Relaxed point defects in YTa7O19 (P-6c2)

Each is one defect in a periodic cell, named by the atoms that it adds and removes. Nearby atoms may have rearranged, and its site needn't be the most stable one. Unless it was free, the lattice is the bulk crystal's, which may come from another functional.

O in place of one Ta atom (O115Ta41Y6, charge +2, atomic moments summing to 0.9 μB), loosely relaxed in r2SCAN:
162
Lattice="9.3167 5.379 0 0 10.758 0 0 0 19.904" pbc="T T T"
Ta 6.147 3.597 0.033
O 9.167 7.286 0.122
Y 0.026 10.363 0.13
O 1.698 4.013 1.075
O 5.159 4.958 1.148
O 2.607 7.361 1.102
O 4.78 9.138 1.086
O 2.201 10.251 1.066
O 8.305 10.465 1.083
O 5.498 12.848 1.091
O 7.776 14.488 1.148
O 6.125 10.816 2.399
O 0.224 10.252 2.553
O 1.703 1.775 2.74
O 3.03 5.326 2.736
O 0.548 7.828 2.912
Ta 1.998 3.581 3.043
O 0.56 6.351 3
O 3.983 3.193 3.053
Ta 2.452 7.153 3.123
O 4.654 7.154 3.094
O 6.944 8.796 3.089
Ta 5.087 9.203 3.07
Ta 8.004 10.501 3.137
Ta 2.049 10.721 3.078
O 3.971 11.177 3.121
O 7.512 12.507 3.126
Ta 5.41 12.573 3.13
O 0.156 3.933 3.229
Ta 4.979 5.182 3.155
Ta 8.163 14.405 3.173
O 6.219 3.674 3.312
O 2.995 8.976 3.278
O 7.174 5.652 3.402
O 8.047 6.822 3.603
O 8.672 6.793 4.717
O 2.135 3.875 4.945
O 1.672 10.6 4.94
O 4.738 5.123 5.032
O 2.455 6.896 4.992
O 5.119 9.447 4.975
O 7.808 10.622 5.011
O 5.514 12.374 5.029
O 8.383 14.573 5.027
O 9.278 8.909 6.484
O 3.076 8.933 6.61
O 6.203 14.334 6.707
Ta 1.943 3.733 6.819
O 6.96 5.961 6.802
Ta 5.055 9.165 6.846
O 1.411 1.754 6.931
Ta 5.163 5.311 6.896
O 0.807 5.718 6.883
Ta 2.266 7.119 6.891
O 4.628 7.201 6.942
O 6.991 8.561 6.906
Ta 1.919 10.541 6.861
Ta 8.164 10.543 6.873
O 3.828 11.14 6.938
Ta 5.226 12.561 6.909
Ta 8.201 14.348 6.931
O 3.748 2.988 6.986
Ta 8.484 7.186 7.018
O 0.809 8.472 6.971
O 7.881 12.481 7.032
O 9.251 16.082 7.271
O 3.131 5.326 7.362
O 6.177 10.781 7.36
O 1.578 3.808 8.831
O 8.258 10.198 8.85
O 5.193 4.907 8.854
O 2.519 7.386 8.86
O 8.619 7.376 8.87
O 4.718 9.237 8.852
O 2.006 10.221 8.85
O 5.614 12.794 8.873
O 7.863 14.62 8.883
Y 3.128 5.374 9.934
Ta 0.02 3.641 10.006
Ta 6.203 3.587 9.994
Ta 3.107 8.955 9.955
Y 6.189 10.76 9.956
Y 9.309 16.072 10.047
O 0.574 2.03 11.031
O 1.044 4.919 11.034
O 4.563 3.855 11.056
O 7.251 4.854 11.097
O 3.695 7.411 11.057
O 1.466 9.222 11.079
O 7.661 9.252 11.075
O 4.155 10.249 11.068
O 6.799 12.79 11.079
O 0.001 0.008 12.545
O 3.099 5.385 12.526
O 6.212 10.762 12.59
Ta 0.846 1.822 13.012
O 2.307 3.16 12.983
Ta 1.128 5.243 13.045
O 5.423 5.792 13.043
O 1.583 7.192 13.027
O 7.77 7.151 13.016
O 5.456 8.439 12.985
Ta 7.286 9.059 13.039
Ta 4.208 10.668 13.033
O 2.312 11.239 12.99
O 8.61 11.309 12.988
O 4.594 12.579 12.983
O 8.544 13.937 13.045
Ta 4.228 3.761 13.069
Ta 7.341 5.195 13.108
Ta 3.953 7.166 13.053
Ta 1.144 9.129 13.066
Ta 7.111 12.546 13.059
O 9.299 8.991 13.217
O 3.128 8.988 13.274
O 6.207 14.329 13.291
O 0.65 1.594 14.929
O 1.464 5.133 14.91
O 3.757 6.928 14.935
O 7.301 9.447 14.913
O 1.021 9.493 14.937
O 4.555 10.53 14.908
O 6.819 12.344 14.932
O 4.085 4.015 14.955
O 7.675 5.189 14.982
O 6.151 3.662 16.622
O 3.121 8.925 16.615
O 0.085 3.658 16.666
Ta 1.104 5.406 16.742
Ta 0.802 1.783 16.77
Ta 4.134 3.629 16.827
Ta 4.116 7.174 16.792
O 1.399 7.26 16.752
O 5.483 8.617 16.808
Ta 1.149 9.212 16.813
Ta 7.413 9.211 16.796
Ta 4.256 10.545 16.781
O 2.294 11.126 16.831
O 8.496 11.247 16.795
O 4.679 12.516 16.841
Ta 7.02 12.633 16.806
Ta 7.385 5.234 16.887
O 5.607 6.02 16.916
O 7.914 7.231 16.902
O 8.493 14.016 16.878
O 2.352 2.967 16.985
O 3.111 5.399 17.218
O 6.224 10.802 17.297
O 0.032 0.057 17.492
O 3.744 7.393 18.741
O 4.536 3.893 18.786
O 1.051 5.113 18.77
O 1.462 9.098 18.827
O 7.716 9.358 18.797
O 4.174 10.243 18.787
O 6.761 12.822 18.8
O 7.255 4.845 18.851
O 0.845 2.225 18.954
Y 3.173 5.444 19.818
Ta 0.048 3.951 19.894
Ta 3.161 8.94 19.897
Y 6.16 10.829 19.869

O in place of one Ta atom (O115Ta41Y6, charge -2, atomic moments summing to 0.9 μB), loosely relaxed in r2SCAN:
162
Lattice="9.3167 5.379 0 0 10.758 0 0 0 19.904" pbc="T T T"
Ta 6.166 3.565 0.028
Y 3.118 5.384 0.083
O 8.597 7.134 0.807
O 2.086 3.711 1.068
O 5.204 4.863 1.148
O 2.595 7.433 1.119
O 4.763 9.256 1.117
O 2.062 10.188 1.076
O 8.062 10.767 1.059
O 7.831 14.469 1.13
O 5.57 12.79 1.161
O 9.295 5.375 2.494
O 3.144 5.418 2.633
O 6.161 10.77 2.813
Ta 1.906 3.799 2.885
O 6.944 8.295 2.891
Ta 8.258 10.786 2.87
O 0.887 5.818 2.962
O 9.226 9.001 2.954
O 3.691 11.403 2.984
O 1.378 1.793 3.052
O 7.035 5.728 3.084
O 4.631 7.121 3.107
Ta 2.35 7.225 3.112
O 0.85 8.596 3.06
Ta 5.208 9.016 3.056
Ta 1.939 10.583 3.071
Ta 5.202 12.545 3.111
O 3.879 3.243 3.165
Ta 5.078 5.143 3.152
Ta 8.525 7.151 3.163
O 7.96 12.632 3.218
Ta 8.181 14.545 3.156
O 3.191 9.027 3.296
O 6.22 14.275 3.348
O 7.939 10.459 4.91
O 2.002 4.006 4.951
O 4.796 5.158 5.033
O 2.49 6.958 4.988
O 8.636 7.023 4.982
O 5.201 9.365 4.957
O 1.649 10.533 4.966
O 5.519 12.317 4.995
O 8.31 14.895 5.021
O 3.08 8.952 6.643
O 0 3.579 6.72
O 6.194 3.611 6.67
Ta 8.156 10.585 6.726
Ta 1.995 3.749 6.774
O 0.749 5.838 6.84
Ta 5.065 9.153 6.826
O 7.741 12.554 6.844
O 1.53 1.78 6.901
O 3.838 3.06 6.931
Ta 5.114 5.303 6.905
O 6.988 5.88 6.944
Ta 2.195 7.156 6.863
O 4.697 7.206 6.942
O 0.738 8.485 6.928
O 6.99 8.545 6.907
Ta 1.972 10.618 6.851
O 3.878 11.171 6.897
Ta 5.336 12.57 6.856
Ta 8.177 14.476 6.882
Ta 8.467 7.201 6.96
O 3.104 5.381 7.325
O 6.201 10.766 7.336
O 9.307 5.374 7.374
O 1.635 3.884 8.84
O 2.504 7.398 8.84
O 4.751 9.225 8.848
O 2.053 10.245 8.841
O 8.272 10.298 8.837
O 5.154 4.878 8.861
O 8.685 7.416 8.886
O 5.635 12.786 8.858
O 7.845 14.61 8.855
Ta -0.001 3.707 9.949
Y 9.316 5.379 9.95
Ta 3.124 8.952 9.928
Y 6.251 10.732 9.935
Y 3.064 5.352 9.965
Ta 6.194 14.331 9.972
O 0.631 2.037 11.012
O 4.563 3.843 11.049
O 3.681 7.408 11.042
O 1.466 9.227 11.043
O 4.164 10.251 11.038
O 1.043 4.918 11.061
O 7.266 4.862 11.058
O 7.677 9.26 11.056
O 6.817 12.78 11.06
O 0.013 10.758 12.53
O 3.114 5.387 12.565
O 6.216 10.76 12.571
Ta 0.864 1.818 12.936
O 2.326 3.174 12.992
O 5.442 5.801 12.997
O 1.571 7.172 13.048
Ta 3.977 7.186 13.044
O 7.77 7.158 12.991
O 5.458 8.467 12.971
Ta 1.133 9.084 13.014
Ta 4.215 10.662 13
O 2.348 11.277 12.951
Ta 7.114 12.53 13.039
O 4.636 12.58 12.955
O 8.564 13.882 12.976
Ta 4.254 3.764 13.071
Ta 7.352 5.23 13.052
Ta 7.32 9.113 13.121
O 8.574 11.235 13.062
O 0 3.58 13.176
Ta 1.162 5.196 13.172
O 3.115 8.992 13.23
O 6.238 14.338 13.258
O 0.673 1.64 14.91
O 4.117 3.975 14.941
O 7.668 5.159 14.936
O 3.799 6.946 14.905
O 7.313 9.381 14.944
O 1.009 9.507 14.879
O 4.522 10.542 14.871
O 6.818 12.343 14.916
O 1.387 5.077 14.987
O 6.12 3.66 16.612
O 3.097 8.9 16.559
Ta 0.784 1.767 16.73
O 1.358 7.244 16.685
O 5.432 8.642 16.735
Ta 1.135 9.152 16.742
Ta 4.101 3.624 16.842
Ta 7.38 5.206 16.83
Ta 4.116 7.166 16.79
Ta 4.238 10.52 16.75
O 2.28 11.116 16.816
O 4.671 12.501 16.8
Ta 6.97 12.609 16.789
O 8.463 13.976 16.838
O 0.082 3.623 16.937
O 5.65 6.067 16.923
O 7.948 7.175 16.855
O 8.435 11.198 16.939
O 2.347 2.944 17.001
Ta 1.069 5.385 17.023
Ta 7.404 9.183 17.011
O 3.169 5.397 17.075
O 6.17 10.809 17.268
O 0.02 10.751 17.406
O 3.746 7.41 18.741
O 4.546 3.875 18.784
O 7.253 4.809 18.826
O 1.272 5.363 18.833
O 1.482 9.089 18.77
O 7.229 9.095 18.832
O 4.11 10.244 18.757
O 6.717 12.814 18.781
O 0.739 1.761 19.087
Y 6.201 10.764 19.823
O 0 2.567 19.893
Ta 3.147 8.942 19.87
Y -0.001 10.339 19.9

O in place of one Ta atom (O115Ta41Y6, charge -4, atomic moments summing to 0.9 μB), loosely relaxed in r2SCAN:
162
Lattice="9.3167 5.379 0 0 10.758 0 0 0 19.904" pbc="T T T"
Ta 6.148 3.579 0.043
Y 3.08 5.375 0.027
Y 6.207 10.755 0.006
Y 9.262 15.927 0.125
O 8.489 6.982 1.039
O 2.086 3.754 1.076
O 2.579 7.387 1.129
O 4.721 9.253 1.111
O 2.036 10.147 1.138
O 8.12 10.691 1.056
O 5.171 4.866 1.169
O 5.569 12.811 1.159
O 7.801 14.517 1.163
O 3.164 5.386 2.737
O 6.15 10.77 2.685
O 9.316 16.01 2.676
Ta 1.989 3.693 2.894
Ta 8.479 7.15 2.863
O 7.004 8.56 2.944
Ta 8.196 10.569 2.868
O 1.484 1.717 2.978
O 0.807 5.778 2.98
O 0.009 3.554 3.07
O 7 5.816 3.149
Ta 2.226 7.128 3.104
O 4.767 7.189 3.076
O 0.74 8.405 3.093
Ta 5.088 9.129 3.098
Ta 1.974 10.562 3.112
O 3.843 11.178 3.088
O 3.83 3.014 3.178
Ta 5.139 5.275 3.151
Ta 5.314 12.549 3.153
O 7.75 12.532 3.174
Ta 8.164 14.422 3.171
O 3.105 8.917 3.319
O 6.18 3.575 3.377
O 8.666 6.969 4.944
O 2.034 4.016 4.958
O 4.783 5.153 5.032
O 2.489 6.944 4.997
O 5.158 9.421 4.993
O 1.662 10.467 4.999
O 7.921 10.505 4.952
O 5.565 12.296 5.038
O 8.278 14.797 5.038
O 0.001 3.578 6.716
O 6.208 3.588 6.693
O 3.098 8.956 6.686
O 1.552 1.79 6.847
Ta 1.984 3.769 6.77
Ta 8.491 7.157 6.759
Ta 8.164 10.58 6.761
O 3.867 3.109 6.946
Ta 5.111 5.254 6.896
O 0.771 5.814 6.862
O 6.986 5.843 6.942
Ta 2.217 7.158 6.86
O 4.696 7.181 6.947
O 6.991 8.521 6.867
Ta 5.099 9.11 6.864
Ta 1.993 10.632 6.864
O 3.87 11.215 6.946
O 7.755 12.544 6.938
Ta 5.34 12.561 6.898
Ta 8.193 14.471 6.904
O 0.745 8.46 6.954
O 3.106 5.385 7.358
O 0.005 10.751 7.353
O 6.201 10.75 7.372
O 1.649 3.854 8.855
O 5.155 4.883 8.878
O 2.492 7.402 8.857
O 8.735 7.406 8.861
O 4.751 9.221 8.861
O 2.043 10.271 8.851
O 8.265 10.277 8.858
O 5.63 12.796 8.886
O 7.85 14.628 8.883
Y 9.3 5.45 9.947
Ta 3.094 8.966 9.938
Ta 9.306 8.989 9.917
Ta 6.206 3.603 9.987
Y 3.039 5.348 9.955
Y 6.264 10.733 9.956
O 3.677 7.421 11.04
O 1.454 9.257 11.042
O 4.145 10.263 11.029
O 0.585 2.038 11.083
O 4.552 3.852 11.06
O 1.051 4.876 11.061
O 7.255 4.905 11.071
O 7.674 9.244 11.058
O 6.82 12.805 11.064
O 3.111 5.393 12.548
O 6.203 10.783 12.535
O 9.307 5.395 12.573
O 5.432 8.516 12.946
O 2.322 3.147 13.031
O 5.456 5.861 12.996
O 1.535 7.196 12.965
Ta 3.981 7.19 13.026
Ta 1.117 9.116 13.031
Ta 4.209 10.64 13.007
O 2.326 11.249 12.966
O 8.545 11.253 13.044
O 4.628 12.575 12.959
O 8.532 13.91 12.988
Ta 0.832 1.815 13.066
Ta 4.21 3.745 13.059
Ta 1.137 5.237 13.113
Ta 7.338 5.241 13.082
O 7.767 7.18 13.056
Ta 7.321 9.14 13.107
Ta 7.081 12.555 13.052
O 6.205 3.605 13.239
O 3.1 8.986 13.235
O 9.312 8.987 13.243
O 4.152 4.021 14.931
O 1.458 5.184 14.918
O 3.782 6.964 14.89
O 0.99 9.459 14.893
O 7.216 9.466 14.907
O 4.519 10.556 14.867
O 6.804 12.398 14.926
O 0.663 1.617 14.972
O 7.638 5.163 14.963
O 3.097 8.933 16.543
O 0.001 3.696 16.594
O 6.146 3.657 16.635
O 1.426 7.255 16.74
O 5.425 8.622 16.737
O 2.275 11.126 16.719
Ta 4.144 3.669 16.824
Ta 4.065 7.195 16.779
Ta 1.131 9.18 16.791
Ta 4.201 10.565 16.759
O 4.535 12.543 16.83
Ta 7.033 12.623 16.815
Ta 0.798 1.839 16.864
O 2.287 3.117 16.948
Ta 1.091 5.345 16.95
Ta 7.364 5.254 16.867
O 5.608 6.052 16.913
O 7.901 7.212 16.894
O 8.472 11.278 16.928
O 8.498 13.993 16.856
Ta 7.365 9.205 16.965
O 3.18 5.42 17.091
O 6.15 10.855 17.17
O 9.315 5.421 17.436
O 3.71 7.425 18.743
O 4.544 3.901 18.788
O 7.241 4.824 18.841
O 1.243 5.255 18.765
O 1.476 9.166 18.787
O 7.275 9.209 18.784
O 4.104 10.243 18.753
O 6.699 12.811 18.787
O 0.438 2.515 18.89
O 1.39 1.562 18.987
Ta 3.119 8.941 19.883

Y in place of one O atom (O113Ta42Y7, charge +1), loosely relaxed in r2SCAN:
162
Lattice="9.3167 5.379 0 0 10.758 0 0 0 19.904" pbc="T T T"
Ta 9.256 8.908 0.013
Y 0.043 10.69 0.002
Y 6.137 7.174 0.767
O 5.204 5.081 1.013
O 4.897 9.107 1.013
O 1.627 3.842 1.13
O 2.506 7.411 1.07
O 2.169 10.253 1.078
O 8.264 10.326 1.076
O 5.596 12.84 1.107
O 7.849 14.587 1.06
O 0.032 0.064 2.433
O 3.103 5.381 2.622
O 6.239 10.781 2.608
O 6.911 8.382 2.686
O 4.708 7.172 2.845
O 6.992 5.799 2.929
Ta 8.522 7.238 2.915
O 1.577 1.804 3.031
O 0.788 5.959 3.021
O 0.826 8.637 3.036
Ta 8.27 10.755 3.047
O 3.91 11.201 3.039
O 7.806 12.647 3.019
O 3.901 3.161 3.06
Ta 1.976 3.73 3.081
Ta 2.284 7.211 3.069
Ta 5.115 9.193 3.119
Ta 1.982 10.605 3.078
Ta 5.354 12.565 3.113
Ta 8.195 14.604 3.061
Ta 5.063 5.191 3.151
O 3.169 8.981 3.247
O 6.212 3.601 3.266
O 9.296 9.044 3.257
O 2.528 6.978 4.944
O 8.601 6.959 4.877
O 1.707 10.545 4.946
O 7.897 10.557 4.929
O 8.288 14.837 4.949
O 2.069 4.089 4.962
O 4.846 5.252 4.999
O 5.277 9.348 4.961
O 5.595 12.335 4.971
O 0.015 3.61 6.622
O 6.211 3.592 6.645
O 3.15 8.976 6.608
Ta 8.5 7.179 6.743
O 1.559 1.8 6.848
Ta 1.998 3.753 6.836
Ta 2.26 7.191 6.842
Ta 2.006 10.611 6.847
Ta 8.216 10.641 6.814
Ta 8.198 14.524 6.837
O 3.875 3.12 6.9
Ta 5.131 5.257 6.91
O 7.012 5.827 6.894
O 0.785 5.872 6.866
O 0.801 8.541 6.881
O 7.002 8.5 6.909
Ta 5.137 9.102 6.902
O 3.889 11.226 6.9
Ta 5.349 12.561 6.867
O 7.8 12.579 6.88
O 4.698 7.185 6.965
O 0.018 0.015 7.325
O 3.115 5.392 7.337
O 6.233 10.77 7.335
O 1.647 3.872 8.84
O 2.534 7.432 8.834
O 8.756 7.417 8.833
O 2.07 10.26 8.841
O 8.279 10.265 8.836
O 7.853 14.626 8.842
O 5.172 4.886 8.883
O 4.764 9.25 8.859
O 5.643 12.797 8.85
Y 9.312 5.409 9.906
Ta 9.31 8.953 9.908
Y 3.092 5.372 9.962
Ta 3.105 8.973 9.957
Y 6.237 10.761 9.955
Ta 6.227 14.346 9.96
O 0.584 2.026 11.083
O 4.581 3.847 11.082
O 1.059 4.846 11.086
O 7.286 4.863 11.077
O 3.676 7.409 11.073
O 1.465 9.241 11.063
O 7.678 9.228 11.071
O 4.166 10.244 11.075
O 6.802 12.781 11.075
O 3.113 5.372 12.591
O 0.005 10.748 12.608
O 6.212 10.753 12.585
Ta 0.865 1.785 13.045
O 2.333 3.124 13.026
O 5.454 5.848 13.01
O 1.535 7.153 13.02
Ta 3.979 7.167 13.05
O 7.753 7.166 13.016
O 5.445 8.503 13.021
Ta 1.12 9.084 13.033
Ta 7.339 9.104 13.04
O 2.348 11.229 13.026
O 8.546 11.203 13.03
O 4.647 12.543 13.019
Ta 7.083 12.543 13.046
O 8.552 13.863 13.011
Ta 4.227 3.713 13.06
Ta 1.125 5.207 13.058
Ta 7.332 5.23 13.052
Ta 4.224 10.602 13.059
O 3.105 8.958 13.267
O 9.315 8.95 13.284
O 6.218 14.34 13.287
O 7.66 5.131 14.948
O 3.73 6.937 14.946
O 1.056 9.406 14.937
O 6.824 12.308 14.945
O 0.638 1.584 14.979
O 4.136 4.024 14.962
O 1.402 5.097 14.971
O 7.262 9.388 14.974
O 4.538 10.499 14.956
O 6.189 3.584 16.681
O 3.112 8.931 16.697
Ta 0.83 1.756 16.835
Ta 4.185 3.688 16.829
Ta 1.102 5.227 16.842
Ta 7.334 5.206 16.806
O 5.456 5.852 16.837
Ta 3.977 7.131 16.812
O 9.294 8.949 16.783
Ta 1.114 9.094 16.79
Ta 7.308 9.086 16.823
Ta 4.226 10.584 16.825
Ta 7.06 12.537 16.798
O 2.316 3.076 16.91
O 7.772 7.146 16.858
O 1.531 7.16 16.878
O 5.431 8.504 16.852
O 2.321 11.175 16.887
O 8.532 11.215 16.897
O 4.655 12.521 16.872
O 8.52 13.893 16.862
O 3.092 5.364 17.344
O 6.224 10.745 17.381
O 9.311 16.1 17.359
O 4.524 3.814 18.834
O 1.015 4.867 18.84
O 1.473 9.141 18.813
O 4.153 10.276 18.832
O 6.828 12.831 18.811
O 0.545 1.954 18.931
O 7.176 5.05 18.871
O 3.918 7.349 18.885
O 7.446 8.958 18.993
Y 3.006 5.327 19.892
Ta 3.092 8.956 19.856
Y 6.221 10.824 19.893
Ta 6.203 14.337 19.878

Y in place of one O atom (O113Ta42Y7, charge +3), loosely relaxed in r2SCAN:
162
Lattice="9.3167 5.379 0 0 10.758 0 0 0 19.904" pbc="T T T"
Y 3.096 5.373 0.016
Ta 3.091 8.95 0.017
Ta 9.312 8.965 0.015
Y -0.001 10.741 0.02
Y 6.207 10.753 0.022
Ta 6.217 14.328 0.013
O 1.63 3.859 1.113
O 5.16 4.855 1.121
O 2.511 7.399 1.115
O 8.731 7.408 1.119
O 4.73 9.22 1.127
O 2.042 10.235 1.12
O 8.257 10.244 1.11
O 5.635 12.776 1.117
O 7.849 14.601 1.113
O 3.102 5.369 2.614
O 6.206 10.745 2.616
O 9.311 16.128 2.617
O 1.563 1.786 3.06
O 3.865 3.105 3.055
Ta 1.984 3.722 3.097
Ta 5.095 5.23 3.101
O 0.767 5.831 3.06
O 6.978 5.826 3.058
Ta 2.234 7.167 3.094
O 4.665 7.162 3.065
Ta 8.444 7.166 3.102
O 0.758 8.487 3.061
O 6.969 8.483 3.06
Ta 5.088 9.099 3.105
Ta 1.988 10.61 3.101
Ta 8.202 10.611 3.089
O 3.871 11.208 3.061
Ta 5.338 12.543 3.101
O 7.775 12.541 3.059
Ta 8.191 14.481 3.092
O 3.098 8.955 3.326
O 9.313 8.956 3.321
O 6.206 14.33 3.326
O 2.071 4.051 4.991
O 4.777 5.139 5.004
O 2.481 6.938 4.99
O 8.677 6.934 5.002
O 5.163 9.416 5.008
O 1.661 10.516 4.998
O 7.875 10.501 4.984
O 5.578 12.301 4.994
O 8.264 14.811 4.988
O 0.008 3.569 6.725
O 3.095 8.97 6.745
O 6.193 14.328 6.729
Ta 1.995 3.736 6.847
Ta 2.23 7.169 6.836
Ta 8.199 10.604 6.831
Ta 8.189 14.479 6.834
O 1.557 1.787 6.91
O 3.867 3.119 6.912
Ta 5.083 5.236 6.864
O 0.773 5.817 6.914
O 6.976 5.819 6.929
O 4.658 7.174 6.934
Ta 8.443 7.156 6.862
O 0.756 8.49 6.918
O 6.983 8.497 6.932
Ta 5.092 9.11 6.869
Ta 1.979 10.626 6.855
O 3.882 11.205 6.909
Ta 5.343 12.532 6.851
O 7.757 12.539 6.912
O 3.091 5.386 7.415
O 6.225 10.748 7.416
O 9.304 16.112 7.415
O 1.755 3.724 8.925
O 5.153 4.901 8.905
O 8.695 7.393 8.897
O 2.453 7.452 8.866
O 4.765 9.22 8.911
O 8.336 10.263 8.862
O 2.103 10.426 8.928
O 5.458 12.737 8.924
O 7.814 14.533 8.858
Ta 0.006 3.584 9.91
Y 3.094 5.439 9.907
Ta 3.082 8.954 9.917
Y 6.286 10.729 9.899
Ta 6.203 14.331 9.92
Y 9.245 16.078 9.897
Y 3.08 12.515 10.838
O 0.82 1.924 10.971
O 4.361 3.652 10.976
O 1.448 9.259 11.041
O 4.058 10.488 10.998
O 6.785 12.776 11.048
O 1.079 4.845 11.065
O 7.2 4.84 11.064
O 3.691 7.463 11.066
O 7.737 9.187 11.064
O 6.247 10.754 12.529
O 3.135 5.35 12.567
O 9.302 5.382 12.566
O 2.36 2.941 12.834
O 4.497 12.48 12.815
Ta 1.124 5.306 13.031
O 5.473 5.909 12.985
O 1.579 7.191 12.974
O 7.82 7.178 12.985
O 5.421 8.561 12.978
Ta 1.116 9.152 13.036
O 8.568 11.248 12.983
Ta 7.113 12.569 13.027
O 8.511 13.917 12.993
Ta 0.715 1.78 13.111
Ta 4.169 3.704 13.114
Ta 7.296 5.207 13.06
Ta 3.963 7.178 13.056
Ta 7.362 9.127 13.06
Ta 4.339 10.507 13.116
O 0.035 3.611 13.234
O 6.131 3.562 13.198
O 3.094 9.02 13.198
O 0.789 1.484 14.925
O 4.07 3.979 14.936
O 1.461 5.118 14.89
O 7.625 5.131 14.91
O 3.732 6.973 14.913
O 1.053 9.421 14.921
O 7.239 9.43 14.908
O 6.79 12.322 14.886
O 4.478 10.606 14.953
O 9.314 8.937 16.535
O 6.197 3.581 16.566
O 3.102 8.972 16.605
Ta 1.117 5.203 16.791
Ta 7.326 5.217 16.819
O 1.522 7.149 16.836
Ta 3.971 7.173 16.824
O 7.758 7.155 16.839
O 5.448 8.487 16.849
Ta 1.099 9.068 16.808
Ta 7.328 9.096 16.822
O 8.536 11.195 16.821
Ta 7.058 12.533 16.792
O 8.527 13.863 16.837
Ta 0.871 1.787 16.867
O 2.322 3.14 16.888
Ta 4.224 3.724 16.871
O 5.433 5.827 16.857
Ta 4.196 10.622 16.882
O 2.353 11.258 16.933
O 4.643 12.556 16.9
O 3.098 5.383 17.288
O 6.2 10.749 17.284
O 9.315 16.117 17.278
O 0.578 2.018 18.809
O 4.56 3.854 18.818
O 1.039 4.844 18.776
O 7.259 4.852 18.79
O 3.684 7.409 18.795
O 1.465 9.222 18.794
O 7.682 9.224 18.785
O 4.165 10.245 18.828
O 6.781 12.79 18.778

Y in place of one O atom (O113Ta42Y7, charge +5), relaxed in r2SCAN:
162
Lattice="9.3167 5.379 0 0 10.758 0 0 0 19.904" pbc="T T T"
Y 3.079 5.385 0.038
Y 0.03 10.463 0.013
Y 6.318 7.243 0.198
O 8.778 7.332 0.372
O 1.519 3.765 0.991
O 5.301 5.166 1.028
O 4.903 9.045 0.994
O 2.162 10.237 1.05
O 8.266 10.459 0.971
O 7.872 14.529 1.043
O 2.538 7.425 1.058
O 5.565 12.843 1.116
O 0.021 0.023 2.414
O 6.891 8.078 2.383
O 3.083 5.344 2.489
O 6.223 10.7 2.624
O 1.398 1.822 3.021
O 3.861 3.234 3.028
O 7.064 5.674 3.036
O 0.856 5.802 3.006
O 0.874 8.614 3.026
O 3.735 11.386 2.989
O 7.931 12.642 3.01
Ta 1.859 3.784 3.053
Ta 5.022 5.082 3.138
O 4.598 7.064 3.059
Ta 8.519 7.11 3.105
Ta 2.337 7.212 3.081
Ta 5.224 8.932 3.055
O 9.132 8.987 3.058
Ta 1.971 10.584 3.071
Ta 8.251 10.815 3.078
Ta 5.228 12.514 3.104
Ta 8.191 14.585 3.095
O 3.246 9.016 3.189
O 6.21 14.272 3.228
O 1.984 4.007 4.905
O 2.486 6.947 4.933
O 8.557 7.025 4.914
O 5.384 9.248 4.885
O 1.67 10.537 4.926
O 7.952 10.552 4.907
O 5.576 12.308 4.94
O 4.802 5.15 4.983
O 8.311 14.826 4.958
O 3.145 8.933 6.544
O 0.03 3.604 6.615
O 6.194 3.598 6.629
Ta 2.018 3.704 6.837
Ta 2.241 7.161 6.846
Ta 5.114 9.151 6.846
Ta 1.993 10.556 6.839
Ta 8.215 10.617 6.836
O 3.913 11.129 6.841
Ta 5.344 12.557 6.848
O 1.497 1.759 6.859
O 3.803 2.975 6.878
Ta 5.169 5.323 6.89
O 0.766 5.881 6.88
O 7.042 5.858 6.896
O 4.749 7.206 6.929
Ta 8.513 7.206 6.916
O 7.033 8.549 6.931
O 0.812 8.552 6.891
O 7.805 12.566 6.864
Ta 8.192 14.487 6.855
O 3.139 5.358 7.24
O 6.236 10.78 7.299
O 0.01 10.747 7.368
O 1.645 3.884 8.804
O 5.153 4.864 8.829
O 2.585 7.398 8.813
O 4.774 9.243 8.824
O 2.103 10.225 8.821
O 8.292 10.281 8.833
O 5.637 12.784 8.831
O 7.843 14.606 8.833
O 8.73 7.442 8.852
Ta 0.017 3.65 9.937
Ta 3.148 8.958 9.942
Y 0.021 10.72 9.904
Y 3.126 5.381 9.955
Y 6.222 10.761 9.974
Ta 6.218 14.333 9.951
O 0.66 2.03 10.997
O 4.589 3.881 11.082
O 1.087 4.884 11.075
O 7.284 4.851 11.06
O 3.716 7.394 11.079
O 1.497 9.212 11.052
O 7.712 9.247 11.076
O 4.193 10.212 11.083
O 6.791 12.798 11.08
O 0.034 10.748 12.525
O 6.236 10.759 12.597
O 3.129 5.388 12.661
Ta 0.889 1.79 12.903
O 2.387 3.062 12.967
Ta 4.223 3.682 13.043
Ta 7.376 5.23 13.022
O 5.544 5.923 12.975
O 1.464 7.173 13.037
Ta 4.079 7.175 13.03
O 7.845 7.185 12.987
Ta 1.145 9.099 13.019
O 2.355 11.196 13.015
O 8.529 11.188 13.039
O 4.702 12.529 13.029
O 8.54 13.91 13.02
Ta 1.134 5.265 13.066
O 5.5 8.554 13.097
Ta 7.408 9.149 13.066
Ta 4.25 10.573 13.073
Ta 7.067 12.575 13.058
O 0.068 3.587 13.187
O 6.213 3.617 13.31
O 3.129 8.932 13.278
O 0.637 1.713 14.912
O 3.775 6.927 14.935
O 1.066 9.454 14.941
O 4.114 4.036 14.952
O 1.285 5.046 15.005
O 7.704 5.149 14.953
O 7.474 9.363 15.031
O 4.539 10.533 14.981
O 6.87 12.334 14.975
Ta 0.781 1.799 16.686
O 3.187 8.988 16.722
O 6.221 14.304 16.67
Ta 4.24 3.794 16.808
Ta 7.362 5.17 16.788
O 5.448 5.768 16.822
Ta 3.956 7.149 16.775
O 1.646 7.171 16.818
O 7.879 7.151 16.782
O 5.535 8.365 16.828
Ta 1.191 9.149 16.783
Ta 4.191 10.745 16.825
Ta 7.191 12.537 16.809
O 2.187 3.223 16.879
Ta 1.158 5.21 16.877
Ta 7.266 9.062 16.867
O 2.227 11.206 16.86
O 8.613 11.207 16.907
O 4.448 12.62 16.902
O 8.582 13.965 16.904
O 6.199 10.803 17.273
O 3.121 5.395 17.374
O 0.02 0.048 17.487
O 9.274 8.883 17.577
O 1.502 9.078 18.803
O 4.144 10.322 18.81
O 6.798 12.853 18.787
O 4.532 3.842 18.86
O 7.139 5.122 18.9
O 1.055 5.224 18.935
O 4.08 7.344 18.911
O 7.204 9.062 19.008
Ta 9.233 9.254 19.802
Ta 6.177 3.591 19.9
Ta 3.124 8.945 19.866
Y 6.089 10.888 19.892
